Relaxed structures from a DFT study of P on Sb's site at the intrinsic stacking fault on (111) in GaSb (F-43m)

They can include metastable forms and reference structures, such as a clean host or a free molecule. Learned potentials proposed many of the starting structures, and made any amorphous part.

A guest at one site (Ga96PSb95), relaxed in r2SCAN:
192
Lattice="13.009 -7.5107 0 0 15.0215 0 0 0 28.3559" pbc="T T T"
Sb 6.513 -3.761 2.648
Sb 10.842 -3.756 2.644
Sb 0 0 2.641
Sb 4.336 -0.001 2.644
Sb 8.673 0 2.636
Sb 2.168 3.755 2.644
Sb 6.496 3.75 2.648
Sb 10.841 3.755 2.644
Sb 0 7.52 2.648
Sb 4.337 7.51 2.636
Sb 8.673 7.51 2.644
Sb 2.169 11.266 2.644
Ga 8.683 -5.013 3.545
Ga 2.168 -1.251 3.53
Ga 6.507 -1.254 3.525
Ga 10.842 -1.249 3.525
Ga 0.001 2.502 3.53
Ga 4.328 2.498 3.545
Ga 8.671 2.502 3.525
Ga 2.169 6.261 3.525
Ga 6.503 6.257 3.525
Ga 10.843 6.26 3.53
Ga 0.001 10.025 3.545
Ga 4.34 10.013 3.525
Sb 8.69 -5.017 6.207
Sb 2.168 -1.251 6.189
Sb 6.508 -1.255 6.18
Sb 10.842 -1.248 6.18
Sb 0.001 2.502 6.189
Sb 4.32 2.494 6.207
Sb 8.669 2.502 6.18
Sb 2.168 6.263 6.18
Sb 6.501 6.256 6.18
Sb 10.842 6.259 6.189
Sb 0 10.033 6.207
Sb 4.341 10.012 6.18
Ga 10.864 -6.272 7.106
Ga 4.34 -2.505 7.062
Ga 8.678 -2.504 7.068
Ga 2.147 1.239 7.106
Ga 6.502 1.248 7.068
Ga 10.84 1.256 7.068
Ga 0.001 5.01 7.062
Ga 4.333 5.006 7.068
Ga 8.671 5.006 7.062
Ga 2.171 8.767 7.068
Ga 6.508 8.759 7.068
Ga 0.001 12.544 7.106
Sb 4.338 -2.505 9.713
Sb 8.677 -2.503 9.721
Sb 6.503 1.248 9.721
Sb 10.838 1.255 9.721
Sb 0 5.008 9.713
Sb 4.332 5.008 9.721
Sb 8.671 5.006 9.713
Sb 2.171 8.765 9.721
Sb 6.506 8.758 9.721
Sb 10.87 -6.276 9.775
Sb 2.138 1.234 9.775
Sb 0 12.552 9.775
Ga 6.507 -3.757 10.599
Ga 10.846 -3.756 10.608
Ga 4.334 -0.004 10.607
Ga 8.673 0 10.612
Ga 2.164 3.755 10.607
Ga 6.502 3.754 10.599
Ga 10.84 3.759 10.607
Ga 0 7.513 10.599
Ga 4.337 7.511 10.612
Ga 8.676 7.507 10.608
Ga 2.17 11.27 10.607
Ga 0 0 10.83
Sb 6.512 -3.76 13.267
Sb 10.877 -3.806 13.273
P 0 -0.001 13.283
Sb 4.273 -0.007 13.273
Sb 8.672 0 13.282
Sb 2.131 3.705 13.272
Sb 6.496 3.75 13.267
Sb 10.865 3.812 13.273
Sb 0 7.52 13.267
Sb 4.336 7.51 13.282
Sb 8.734 7.504 13.273
Sb 2.143 11.322 13.273
Ga 11.017 -6.362 14.096
Ga 1.989 1.149 14.097
Ga -0.001 12.721 14.096
Ga 8.697 -2.532 14.162
Ga 13.008 -2.497 14.158
Ga 6.466 1.242 14.162
Ga 10.851 1.287 14.162
Ga 4.31 4.978 14.162
Ga 8.664 5.002 14.158
Ga 2.156 8.797 14.162
Ga 6.54 8.753 14.162
Ga 4.342 12.513 14.158
Sb 10.876 -6.279 16.786
Sb 4.343 -2.507 16.825
Sb 8.68 -2.509 16.829
Sb 2.134 1.232 16.786
Sb 6.497 1.249 16.829
Sb 10.843 1.26 16.829
Sb 0.001 5.014 16.825
Sb 4.33 5.002 16.829
Sb 8.667 5.003 16.825
Sb 2.168 8.771 16.829
Sb 6.514 8.76 16.829
Sb 0.001 12.559 16.786
Ga 6.511 -3.758 17.718
Ga 10.851 -3.772 17.695
Ga 4.319 0.001 17.695
Ga 8.674 0 17.712
Ga 2.161 3.739 17.695
Ga 6.501 3.753 17.718
Ga 10.853 3.772 17.695
Ga 0.001 7.516 17.718
Ga 4.338 7.511 17.712
Ga 8.693 7.512 17.695
Ga 2.159 11.283 17.695
Ga 0.001 0.001 17.758
Sb 6.505 -3.756 20.37
Sb 10.843 -3.765 20.356
Sb 0 -0.001 20.4
Sb 4.328 0.002 20.355
Sb 8.673 -0.001 20.367
Sb 2.166 3.746 20.356
Sb 6.504 3.755 20.37
Sb 10.848 3.761 20.356
Sb 0 7.511 20.37
Sb 4.337 7.51 20.366
Sb 8.682 7.513 20.356
Sb 2.162 11.272 20.356
Ga 10.841 -1.259 21.245
Ga 6.499 -1.248 21.245
Ga 8.679 2.507 21.245
Ga 2.169 6.252 21.246
Ga 6.511 6.262 21.245
Ga 4.331 10.018 21.246
Ga 8.676 -5.009 21.252
Ga 2.173 -1.254 21.263
Ga 0.001 2.508 21.263
Ga 4.335 2.502 21.252
Ga 10.838 6.256 21.263
Ga 0.001 10.017 21.252
Sb 8.674 -5.008 23.908
Sb 2.172 -1.254 23.918
Sb 6.502 -1.251 23.905
Sb 10.841 -1.255 23.905
Sb 0 2.507 23.918
Sb 4.336 2.503 23.908
Sb 8.675 2.505 23.905
Sb 2.168 6.256 23.905
Sb 6.507 6.26 23.905
Sb 10.838 6.257 23.918
Sb 0 10.015 23.908
Sb 4.335 10.015 23.905
Ga 10.841 -6.259 24.799
Ga 4.34 -2.505 24.803
Ga 8.672 -2.503 24.792
Ga 2.17 1.252 24.799
Ga 6.506 1.252 24.792
Ga 10.842 1.25 24.792
Ga 0.001 5.01 24.803
Ga 4.338 5.007 24.792
Ga 8.671 5.005 24.803
Ga 2.169 8.761 24.793
Ga 6.504 8.763 24.792
Ga 0.001 12.517 24.799
Sb 10.841 -6.259 27.456
Sb 4.34 -2.506 27.461
Sb 8.673 -2.504 27.451
Sb 2.169 1.251 27.456
Sb 6.505 1.251 27.451
Sb 10.841 1.252 27.451
Sb 0 5.011 27.46
Sb 4.336 5.006 27.451
Sb 8.67 5.005 27.46
Sb 2.168 8.762 27.451
Sb 6.505 8.762 27.451
Sb 0 12.517 27.456
Ga 6.511 -3.759 28.346
Ga 10.841 -3.755 28.342
Ga 0.001 0 28.34
Ga 4.338 0 28.342
Ga 8.673 0 28.336
Ga 2.169 3.755 28.342
Ga 6.5 3.752 28.346
Ga 10.842 3.754 28.342
Ga 0.001 7.516 28.346
Ga 4.337 7.51 28.336
Ga 8.673 7.511 28.342
Ga 2.169 11.265 28.342

A guest at one site (Ga96PSb95), relaxed in r2SCAN:
192
Lattice="13.009 -7.5107 0 0 15.0215 0 0 0 28.3559" pbc="T T T"
Sb 6.506 -3.755 2.64
Sb 10.84 -3.754 2.632
Sb 0 0 2.637
Sb 4.337 0 2.637
Sb 8.674 -0.001 2.641
Sb 2.168 3.756 2.637
Sb 6.506 3.756 2.633
Sb 10.84 3.755 2.641
Sb 0.001 7.513 2.64
Sb 4.336 7.513 2.64
Sb 8.672 7.51 2.641
Sb 2.168 11.264 2.633
Ga 8.676 -5.008 3.527
Ga 2.169 -1.253 3.521
Ga 6.505 -1.251 3.525
Ga 10.844 -1.253 3.527
Ga -0.001 2.505 3.521
Ga 4.339 2.505 3.521
Ga 8.671 2.503 3.528
Ga 2.169 6.259 3.525
Ga 6.503 6.258 3.528
Ga 10.841 6.259 3.526
Ga 0.001 10.017 3.528
Ga 4.337 10.018 3.527
Sb 8.676 -5.011 6.186
Sb 13.007 -5.007 6.179
Sb 6.504 -1.253 6.182
Sb 10.845 -1.255 6.186
Sb 4.336 2.503 6.18
Sb 8.668 2.5 6.186
Sb 2.168 6.258 6.182
Sb 6.499 6.255 6.186
Sb 10.84 6.258 6.182
Sb -0.001 10.018 6.186
Sb 4.336 10.018 6.186
Sb 2.167 13.767 6.179
Ga 10.846 -6.263 7.076
Ga 4.336 -2.498 7.076
Ga 8.673 -2.505 7.066
Ga 6.499 1.247 7.077
Ga 2.167 1.251 7.058
Ga 10.841 1.251 7.066
Ga 0.006 5.004 7.076
Ga 4.33 5.003 7.077
Ga 8.672 5.006 7.067
Ga 2.168 8.762 7.066
Ga 6.504 8.762 7.066
Ga -0.001 12.523 7.077
Sb 10.85 -6.265 9.735
Sb 4.332 -2.494 9.735
Sb 8.669 -2.504 9.719
Sb 6.492 1.246 9.735
Sb 10.84 1.25 9.721
Sb 2.167 1.25 9.715
Sb 0.007 4.997 9.734
Sb 4.326 4.997 9.735
Sb 8.673 5.006 9.72
Sb 2.167 8.758 9.719
Sb 6.503 8.761 9.72
Sb 0 12.528 9.735
Ga 10.837 -3.756 10.606
Ga 0.02 0.01 10.646
Ga 4.316 0.009 10.647
Ga 8.669 0 10.61
Ga 2.167 3.731 10.648
Ga 6.505 3.755 10.608
Ga 10.842 3.755 10.61
Ga -0.001 7.506 10.61
Ga 4.336 7.506 10.609
Ga 8.674 7.51 10.61
Ga 2.167 11.261 10.606
Ga 6.501 11.266 10.609
Sb 10.837 -3.756 13.273
Sb 0.025 0.013 13.332
Sb 4.305 0.014 13.332
Sb 8.669 0 13.279
Sb 13.007 -0.004 13.279
Sb 2.166 3.72 13.332
Sb 6.505 3.754 13.275
Sb 10.841 3.754 13.28
Sb 4.335 7.506 13.279
Sb 8.673 7.51 13.28
Sb 2.167 11.262 13.273
Sb 6.501 11.265 13.279
Ga 10.84 -6.257 14.17
Ga 8.669 -2.505 14.167
Ga 13.004 -2.509 14.169
Ga 10.838 1.25 14.17
Ga 6.5 1.253 14.17
Ga 4.336 5.002 14.17
Ga 8.672 5.006 14.168
Ga 2.166 8.759 14.167
Ga 6.502 8.76 14.17
Ga 0.002 12.514 14.171
Ga 4.331 12.515 14.17
Ga 2.164 1.248 14.383
Sb 10.902 -6.252 16.834
Sb 4.3 -2.454 16.834
Sb 8.666 -2.499 16.834
P 2.168 1.251 16.836
Sb 6.444 1.26 16.834
Sb 10.841 1.252 16.838
Sb 0.025 4.952 16.833
Sb 4.313 4.951 16.834
Sb 8.681 5.012 16.835
Sb 2.169 8.753 16.834
Sb 6.506 8.762 16.838
Sb 0.037 12.567 16.835
Ga 4.161 0.103 17.649
Ga 2.169 3.552 17.648
Ga 10.838 -3.751 17.719
Ga 6.479 -3.73 17.717
Ga 8.638 0.011 17.718
Ga 0.177 0.102 17.65
Ga 6.511 3.759 17.721
Ga 10.869 3.781 17.718
Ga 0.01 7.476 17.718
Ga 4.33 7.475 17.718
Ga 8.709 7.522 17.718
Ga 2.17 11.26 17.72
Sb 0.034 0.021 20.323
Sb 4.303 0.021 20.322
Sb 2.169 3.717 20.321
Sb 6.5 -3.752 20.368
Sb 10.844 -3.756 20.372
Sb 8.669 0.006 20.369
Sb 6.503 3.755 20.374
Sb 10.848 3.758 20.369
Sb 0 7.506 20.369
Sb 4.339 7.506 20.369
Sb 8.678 7.516 20.369
Sb 2.169 11.27 20.373
Ga 6.481 -1.236 21.217
Ga 2.17 6.232 21.217
Ga 10.866 6.274 21.217
Ga 8.673 -5.001 21.253
Ga 10.838 -1.252 21.253
Ga 2.169 -1.245 21.256
Ga 0.006 2.503 21.256
Ga 4.332 2.502 21.257
Ga 8.675 2.51 21.254
Ga 6.51 6.259 21.254
Ga 0.005 10.012 21.254
Ga 4.335 10.013 21.253
Sb 8.672 -5.003 23.909
Sb 2.169 -1.249 23.91
Sb 6.492 -1.242 23.883
Sb 10.839 -1.249 23.909
Sb 0.002 2.505 23.91
Sb 4.337 2.505 23.911
Sb 8.676 2.507 23.91
Sb 2.17 6.245 23.884
Sb 6.509 6.262 23.909
Sb 10.856 6.268 23.884
Sb 0.002 10.013 23.91
Sb 4.337 10.013 23.909
Ga 10.842 -6.256 24.791
Ga 4.337 -2.502 24.792
Ga 8.662 -2.494 24.781
Ga 2.17 1.253 24.797
Ga 6.506 1.254 24.792
Ga 10.843 1.254 24.797
Ga 0.001 5.009 24.791
Ga 4.339 5.009 24.792
Ga 8.686 5.016 24.783
Ga 2.171 8.751 24.782
Ga 6.507 8.765 24.796
Ga 0.002 12.52 24.792
Sb 10.841 -6.258 27.449
Sb 4.338 -2.503 27.449
Sb 8.668 -2.499 27.442
Sb 6.506 1.252 27.449
Sb 0.001 5.01 27.449
Sb 4.337 5.01 27.449
Sb 8.679 5.012 27.443
Sb 2.17 8.757 27.442
Sb 0 12.519 27.449
Sb 2.169 1.253 27.453
Sb 10.842 1.253 27.453
Sb 6.506 8.764 27.453
Ga 6.506 -3.753 28.338
Ga 10.839 -3.752 28.328
Ga 0.001 0.001 28.337
Ga 4.338 0.001 28.336
Ga 8.674 0.001 28.339
Ga 2.169 3.757 28.336
Ga 6.509 3.759 28.33
Ga 10.842 3.757 28.339
Ga 0.002 7.512 28.339
Ga 4.338 7.512 28.339
Ga 8.674 7.512 28.339
Ga 2.17 11.263 28.329

A guest at one site (Ga96PSb95), relaxed in r2SCAN:
192
Lattice="13.009 -7.5107 0 0 15.0215 0 0 0 28.3559" pbc="T T T"
Ga 10.85 -3.76 0.006
Ga 6.496 3.751 0.006
Ga 2.169 11.277 0.006
Sb 6.507 -3.756 2.642
Sb 0.001 0 2.648
Sb 4.335 0.001 2.647
Sb 8.674 -0.002 2.642
Sb 2.168 3.754 2.647
Sb 10.838 3.755 2.642
Sb 0.001 7.513 2.642
Sb 4.335 7.513 2.642
Sb 8.671 7.509 2.642
Sb 10.857 -3.765 2.668
Sb 6.488 3.746 2.668
Sb 2.168 11.285 2.668
Ga 8.675 -5.009 3.529
Ga 6.505 -1.252 3.527
Ga 10.844 -1.252 3.529
Ga 8.671 2.501 3.529
Ga 2.169 6.26 3.527
Ga 6.502 6.259 3.529
Ga 10.841 6.259 3.527
Ga -0.001 10.017 3.529
Ga 4.338 10.017 3.529
Ga 2.169 -1.225 3.565
Ga 0.023 2.491 3.564
Ga 4.314 2.491 3.564
Sb 8.672 -5.008 6.184
Sb 10.841 -1.251 6.184
Sb 2.168 -1.215 6.235
Sb 6.499 -1.249 6.181
Sb 0.032 2.485 6.235
Sb 4.305 2.485 6.234
Sb 8.673 2.503 6.184
Sb 2.168 6.253 6.181
Sb 6.504 6.26 6.184
Sb 10.846 6.262 6.181
Sb -0.001 10.014 6.184
Sb 4.337 10.014 6.184
Ga 10.844 -6.253 7.066
Ga 8.669 -2.501 7.058
Ga 13.006 -2.508 7.066
Ga 6.502 1.258 7.066
Ga 10.841 1.252 7.071
Ga 4.34 5.003 7.066
Ga 8.678 5.01 7.058
Ga 2.169 8.758 7.058
Ga 6.505 8.763 7.071
Ga 0.006 12.518 7.066
Ga 4.331 12.517 7.066
Ga 2.169 1.252 7.286
Sb 10.901 -6.257 9.714
Sb 4.304 -2.453 9.714
Sb 8.666 -2.5 9.71
P 2.168 1.252 9.72
Sb 6.444 1.254 9.714
Sb 10.841 1.252 9.724
Sb 0.028 4.954 9.714
Sb 4.308 4.954 9.714
Sb 8.679 5.011 9.71
Sb 2.168 8.755 9.71
Sb 6.505 8.762 9.723
Sb 0.032 12.569 9.714
Ga 0.176 0.102 10.533
Ga 4.161 0.102 10.533
Ga 2.168 3.552 10.533
Ga 10.838 -3.753 10.591
Ga 6.482 -3.729 10.601
Ga 8.638 0.007 10.6
Ga 6.508 3.758 10.591
Ga 10.864 3.782 10.601
Ga 0.012 7.478 10.601
Ga 4.325 7.478 10.6
Ga 8.708 7.518 10.601
Ga 2.169 11.262 10.591
Sb 0.035 0.02 13.225
Sb 4.3 0.02 13.225
Sb 2.168 3.714 13.225
Sb 6.498 -3.751 13.269
Sb 10.836 -3.753 13.261
Sb 8.665 0.002 13.269
Sb 6.509 3.758 13.261
Sb 10.846 3.76 13.269
Sb 0.001 7.503 13.269
Sb 4.334 7.503 13.269
Sb 8.679 7.513 13.269
Sb 2.168 11.26 13.261
Ga 10.859 -6.261 14.137
Ga 4.327 -2.487 14.137
Ga 6.484 1.249 14.137
Ga 0.01 4.991 14.137
Ga 4.324 4.991 14.137
Ga 0.007 12.534 14.137
Ga 8.668 -2.503 14.161
Ga 2.167 1.251 14.202
Ga 10.839 1.251 14.157
Ga 8.675 5.008 14.161
Ga 2.167 8.758 14.161
Ga 6.503 8.762 14.157
Sb 10.85 -6.262 16.814
Sb 4.336 -2.494 16.813
Sb 8.675 -2.504 16.829
Sb 6.497 1.249 16.813
Sb 10.842 1.252 16.827
Sb 0.008 5.002 16.814
Sb 4.33 5.002 16.813
Sb 8.672 5.007 16.829
Sb 2.169 8.765 16.829
Sb 6.505 8.763 16.827
Sb 0.002 12.527 16.814
Sb 2.169 1.252 16.859
Ga 6.502 -3.751 17.712
Ga 10.848 -3.758 17.708
Ga 4.341 -0.001 17.728
Ga 8.669 0.003 17.712
Ga 2.169 3.76 17.728
Ga 6.5 3.753 17.708
Ga 10.846 3.759 17.712
Ga 0.002 7.507 17.712
Ga 4.337 7.506 17.711
Ga 8.679 7.513 17.712
Ga 13.007 7.51 17.728
Ga 2.17 11.274 17.708
Sb 6.503 -3.754 20.368
Sb 10.842 -3.756 20.364
Sb 4.339 -0.002 20.38
Sb 8.671 0.001 20.368
Sb 2.168 3.759 20.38
Sb 6.503 3.754 20.364
Sb 10.842 3.757 20.368
Sb 0 7.509 20.368
Sb 4.336 7.509 20.368
Sb 8.675 7.511 20.368
Sb 13.006 7.509 20.38
Sb 2.168 11.268 20.364
Ga 8.673 -5.006 21.253
Ga 2.169 -1.253 21.259
Ga 6.508 -1.253 21.264
Ga 10.84 -1.252 21.253
Ga -0.001 2.505 21.259
Ga 4.338 2.505 21.259
Ga 8.673 2.505 21.253
Ga 2.169 6.263 21.264
Ga 6.506 6.258 21.253
Ga 10.838 6.257 21.264
Ga 0.002 10.014 21.253
Ga 4.336 10.014 21.253
Sb 8.674 -5.007 23.912
Sb 2.168 -1.253 23.916
Sb 6.508 -1.254 23.922
Sb 10.841 -1.253 23.912
Sb -0.001 2.504 23.916
Sb 4.337 2.504 23.916
Sb 8.672 2.504 23.912
Sb 2.168 6.263 23.922
Sb 6.504 6.258 23.912
Sb 10.837 6.257 23.922
Sb 0.001 10.015 23.912
Sb 4.336 10.015 23.912
Ga 10.841 -6.258 24.803
Ga 4.337 -2.504 24.803
Ga 8.678 -2.506 24.807
Ga 2.169 1.252 24.8
Ga 6.506 1.252 24.803
Ga 10.841 1.252 24.797
Ga 0 5.008 24.803
Ga 4.337 5.008 24.803
Ga 8.668 5.005 24.807
Ga 2.169 8.769 24.807
Ga 6.505 8.763 24.797
Ga 0.001 12.517 24.803
Sb 10.841 -6.259 27.461
Sb 4.337 -2.503 27.461
Sb 8.681 -2.508 27.466
Sb 2.168 1.252 27.456
Sb 6.504 1.251 27.461
Sb 10.841 1.252 27.454
Sb 0 5.007 27.461
Sb 4.336 5.007 27.461
Sb 8.665 5.003 27.466
Sb 2.168 8.772 27.466
Sb 6.504 8.763 27.454
Sb 0 12.518 27.461
Ga 6.507 -3.756 28.343
Ga 0.002 0.001 28.345
Ga 4.335 0.001 28.345
Ga 8.675 -0.001 28.343
Ga 2.169 3.754 28.345
Ga 10.839 3.755 28.343
Ga 0.001 7.513 28.343
Ga 4.336 7.513 28.343
Ga 8.672 7.51 28.343

A guest at one site (Ga96PSb95), relaxed in r2SCAN:
192
Lattice="13.009 -7.5107 0 0 15.0215 0 0 0 28.3559" pbc="T T T"
Ga 0.001 0.001 0.203
Sb 6.499 -3.752 2.636
Sb 10.868 -3.807 2.637
P 0 0 2.638
Sb 4.277 0.003 2.637
Sb 8.672 0.001 2.642
Sb 2.141 3.703 2.636
Sb 6.51 3.76 2.636
Sb 10.873 3.805 2.636
Sb 0 7.504 2.636
Sb 4.336 7.511 2.642
Sb 8.732 7.514 2.637
Sb 2.137 11.316 2.637
Ga 1.993 -1.15 3.449
Ga 0 2.302 3.448
Ga 11.016 6.36 3.449
Ga 8.671 -5.005 3.514
Ga 10.85 -1.284 3.518
Ga 6.472 -1.242 3.518
Ga 4.339 2.505 3.514
Ga 8.697 2.529 3.519
Ga 2.159 6.226 3.518
Ga 6.538 6.269 3.518
Ga 0.001 10.013 3.514
Ga 4.313 10.039 3.518
Sb 2.135 -1.232 6.124
Sb 0 2.465 6.124
Sb 10.874 6.279 6.124
Sb 8.676 -5.008 6.171
Sb 10.839 -1.257 6.171
Sb 6.5 -1.248 6.171
Sb 4.333 2.503 6.171
Sb 8.678 2.505 6.172
Sb 2.169 6.254 6.171
Sb 6.508 6.263 6.171
Sb 0 10.019 6.171
Sb 4.331 10.016 6.171
Ga 4.313 -2.489 7.02
Ga 0 4.981 7.02
Ga 8.696 5.021 7.02
Ga 10.846 -6.261 7.058
Ga 8.669 -2.505 7.055
Ga 2.163 1.25 7.058
Ga 6.504 1.257 7.055
Ga 10.846 1.251 7.055
Ga 4.34 5.005 7.055
Ga 2.164 8.762 7.055
Ga 6.506 8.768 7.055
Ga 0 12.525 7.058
Sb 10.841 -6.259 9.711
Sb 4.322 -2.495 9.685
Sb 8.67 -2.503 9.709
Sb 2.167 1.252 9.711
Sb 6.506 1.254 9.709
Sb 10.841 1.25 9.709
Sb 0 4.992 9.685
Sb 4.338 5.008 9.709
Sb 8.686 5.016 9.685
Sb 2.167 8.761 9.709
Sb 6.503 8.765 9.709
Sb 0 12.519 9.711
Ga 10.841 -3.755 10.597
Ga 6.493 -3.748 10.586
Ga 0 0.001 10.603
Ga 4.336 0.001 10.597
Ga 8.673 0.001 10.599
Ga 2.168 3.756 10.597
Ga 6.516 3.763 10.586
Ga 10.842 3.757 10.597
Ga 0 7.499 10.586
Ga 4.337 7.512 10.599
Ga 8.673 7.512 10.597
Ga 2.168 11.267 10.597
Sb 6.499 -3.752 13.262
Sb 10.841 -3.754 13.269
Sb -0.001 0.001 13.273
Sb 4.336 -0.001 13.269
Sb 8.672 0.001 13.27
Sb 2.167 3.757 13.269
Sb 6.508 3.759 13.262
Sb 10.839 3.756 13.269
Sb -0.001 7.506 13.262
Sb 4.336 7.511 13.27
Sb 8.672 7.51 13.269
Sb 2.169 11.267 13.269
Ga 10.839 -6.258 14.164
Ga 4.335 -2.503 14.169
Ga 8.669 -2.505 14.161
Ga 13.008 -2.503 14.169
Ga 2.168 1.253 14.164
Ga 6.503 1.255 14.161
Ga 10.842 1.251 14.161
Ga 4.337 5.006 14.161
Ga 8.671 5.007 14.169
Ga 13.008 5.006 14.164
Ga 2.164 8.761 14.161
Ga 6.503 8.766 14.161
Sb 10.841 -6.257 16.834
Sb 4.339 -2.503 16.84
Sb 8.673 -2.503 16.833
Sb 2.169 1.254 16.834
Sb 6.505 1.254 16.833
Sb 10.843 1.254 16.833
Sb 0.001 5.011 16.84
Sb 4.337 5.008 16.832
Sb 8.671 5.008 16.84
Sb 2.168 8.764 16.833
Sb 6.506 8.765 16.833
Sb 0.001 12.519 16.834
Ga 6.509 -3.756 17.731
Ga 10.841 -3.754 17.726
Ga 0.001 0.002 17.723
Ga 4.338 0.003 17.726
Ga 8.674 0.002 17.721
Ga 2.17 3.757 17.726
Ga 6.502 3.755 17.731
Ga 10.843 3.757 17.726
Ga 0.001 7.517 17.731
Ga 4.338 7.513 17.721
Ga 8.674 7.514 17.726
Ga 2.169 11.267 17.726
Sb 6.512 -3.759 20.387
Sb 10.841 -3.755 20.382
Sb 0 0.001 20.378
Sb 4.336 0.001 20.382
Sb 8.673 0.001 20.376
Sb 2.167 3.756 20.382
Sb 6.497 3.752 20.387
Sb 10.841 3.757 20.382
Sb 0 7.52 20.387
Sb 4.336 7.512 20.376
Sb 8.673 7.511 20.382
Sb 2.168 11.268 20.382
Ga 8.682 -5.011 21.282
Ga 6.506 -1.252 21.264
Ga 2.167 -1.25 21.266
Ga 10.842 -1.249 21.264
Ga 0 2.503 21.266
Ga 4.328 2.5 21.282
Ga 8.671 2.504 21.264
Ga 2.168 6.262 21.264
Ga 6.504 6.259 21.264
Ga 10.843 6.261 21.266
Ga 0 10.025 21.282
Ga 4.338 10.015 21.264
Sb 8.689 -5.016 23.944
Sb 2.167 -1.251 23.925
Sb 6.506 -1.253 23.92
Sb 10.842 -1.249 23.919
Sb 0 2.504 23.925
Sb 4.32 2.495 23.944
Sb 8.67 2.504 23.919
Sb 2.167 6.262 23.919
Sb 6.503 6.258 23.919
Sb 10.841 6.26 23.925
Sb 0 10.034 23.944
Sb 4.339 10.015 23.919
Ga 10.863 -6.271 24.841
Ga 4.338 -2.503 24.806
Ga 8.676 -2.503 24.806
Ga 2.146 1.24 24.841
Ga 6.503 1.251 24.806
Ga 10.841 1.255 24.806
Ga 0 5.009 24.805
Ga 4.334 5.007 24.806
Ga 8.672 5.008 24.806
Ga 2.169 8.766 24.806
Ga 6.507 8.762 24.806
Ga 0 12.545 24.841
Sb 10.872 -6.277 27.51
Sb 4.331 -2.5 27.46
Sb 8.672 -2.503 27.46
Sb 2.137 1.235 27.51
Sb 6.505 1.252 27.46
Sb 10.841 1.252 27.46
Sb 0 5.002 27.46
Sb 4.336 5.008 27.46
Sb 8.677 5.011 27.46
Sb 2.168 8.762 27.46
Sb 6.504 8.763 27.46
Sb 0 12.554 27.511
Ga 6.501 -3.752 28.338
Ga 10.837 -3.759 28.343
Ga 4.335 0.007 28.343
Ga 8.673 0.001 28.345
Ga 2.172 3.752 28.342
Ga 6.508 3.758 28.338
Ga 10.847 3.755 28.343
Ga 0 7.507 28.338
Ga 4.337 7.512 28.345
Ga 8.675 7.517 28.343
Ga 2.162 11.265 28.343
